Relaxed surfaces of BiBe8Ge8P15 (P1)

Miller indices refer to the conventional cell with roughly a = 10.5 Å, b = 10.5 Å, c = 6.4 Å, alpha = 65.9°, beta = 66.0°, gamma = 90.0°. A slab's termination, or an adsorbate's site, needn't be the most stable one. Unless it was free, the lattice is the bulk crystal's, which may come from another functional.

A (010) slab (32 Be, 4 Bi, 32 Ge and 60 P atoms), relaxed in r2SCAN with the first 68 atoms held:
128
Lattice="10.4725 0 0 -5.2363 11.7371 0 0 0 33.2396" pbc="T T F"
P 3.787 1.77 11.932
P 9.052 1.772 11.928
P 1.169 7.639 11.932
P 6.434 7.641 11.928
Be 2.639 0.031 12.532
Be 7.869 0.013 12.505
Be 0.02 5.9 12.532
Be 5.251 5.882 12.505
P 6.552 4.159 12.915
P 3.934 10.028 12.915
P 1.314 4.183 12.991
P -1.304 10.052 12.991
Ge 0.031 2.345 13.678
Ge 5.217 2.369 13.657
Ge -2.587 8.214 13.678
Ge 2.599 8.238 13.657
P 1.488 0.619 14.247
P 6.642 0.629 14.242
P -1.131 6.487 14.247
P 4.024 6.497 14.242
Ge 7.957 4.696 14.698
Ge 5.339 10.565 14.698
Ge 2.607 4.717 14.866
Ge -0.011 10.585 14.866
P -1.284 2.922 15.518
P 3.871 2.853 15.526
P 1.253 8.721 15.526
P -3.902 8.79 15.518
Be 7.689 1.436 15.945
Be 5.071 7.305 15.945
Be 2.591 1.166 16.039
Be -0.027 7.034 16.039
P 1.18 5.296 16.629
Bi 6.274 5.3 16.61
P -1.438 11.165 16.629
Bi 3.656 11.169 16.61
Be 0.004 3.54 17.216
Be -2.614 9.409 17.216
Be 5.034 3.323 17.284
Be 2.416 9.191 17.284
P 6.492 1.835 17.715
P 1.339 1.856 17.716
P -1.279 7.725 17.716
P 3.874 7.704 17.715
Ge 2.612 5.859 18.398
Ge -0.006 11.727 18.398
Ge 0.101 0.063 18.513
Ge -2.517 5.931 18.513
P -1.136 4.123 19.003
P 4.029 4.099 18.995
P -3.754 9.992 19.003
P 1.411 9.968 18.995
Ge 2.617 2.373 19.589
Ge 7.869 2.379 19.559
Ge -0.001 8.241 19.589
Ge 5.251 8.248 19.559
P 3.928 0.549 20.263
P 9.177 0.575 20.308
P 1.31 6.418 20.263
P 6.559 6.444 20.308
Be 0.018 4.711 20.748
Be 5.255 4.712 20.694
Be -2.6 10.58 20.748
Be 2.637 10.58 20.694
P 1.169 2.961 21.312
P 6.434 2.963 21.308
P -1.449 8.83 21.312
P 3.816 8.831 21.308
Bi -4.608 10.614 7.031
P 3.21 4.714 7.485
P 3.994 0.859 8.232
P 6.579 6.606 8.204
Be 2.825 2.714 8.336
Be 5.391 8.378 8.251
P 9.162 0.36 8.368
Be 8.429 2.492 8.423
P 1.488 6.068 8.382
Be 0.703 8.337 8.425
Ge -0.33 4.352 8.944
Ge -2.591 10.801 8.946
Ge 5.119 4.93 8.974
Ge 2.288 10.25 8.953
P 6.632 3.04 9.478
P -1.147 8.869 9.491
P 1.296 2.874 9.734
P 3.943 8.74 9.685
Ge 5.243 1.229 10.14
Ge -2.618 7.071 10.114
Ge 0.014 1.007 10.271
Ge 2.642 6.9 10.316
P -1.3 5.283 10.879
P -3.855 11.016 10.934
P 1.295 11.142 10.891
P 3.965 5.158 10.991
Be 7.841 3.577 11.28
Be 5.251 9.347 11.341
Be -0.015 9.443 11.336
Be 2.606 3.489 11.399
Be 0.01 1.212 21.895
Be 5.213 1.192 21.892
Be -2.652 7.095 21.928
Be 2.644 7.066 21.881
P 3.932 5.322 22.316
P -1.27 5.46 22.311
P -3.924 11.209 22.288
P 1.344 11.285 22.295
Ge 7.908 3.667 23.003
Ge 0.025 9.511 23.018
Ge 5.241 9.461 23.039
Ge 2.582 3.577 23.076
P 9.266 1.88 23.551
P 1.467 7.763 23.603
P 3.892 1.676 23.746
P 6.555 7.57 23.749
Ge 7.578 0.392 24.271
Ge 5.175 5.667 24.258
Ge -0.257 6.216 24.321
Ge -2.785 11.517 24.277
Be 5.751 2.087 24.69
Be -2.082 7.958 24.722
P 6.661 3.979 24.929
P 1.261 4.304 24.948
P 4.05 10.411 24.904
P -1.228 9.87 24.959
Be 0.227 2.099 25.058
Be 2.894 8.244 25.124
P 0.594 0.039 25.825
Bi 3.262 5.882 26.254
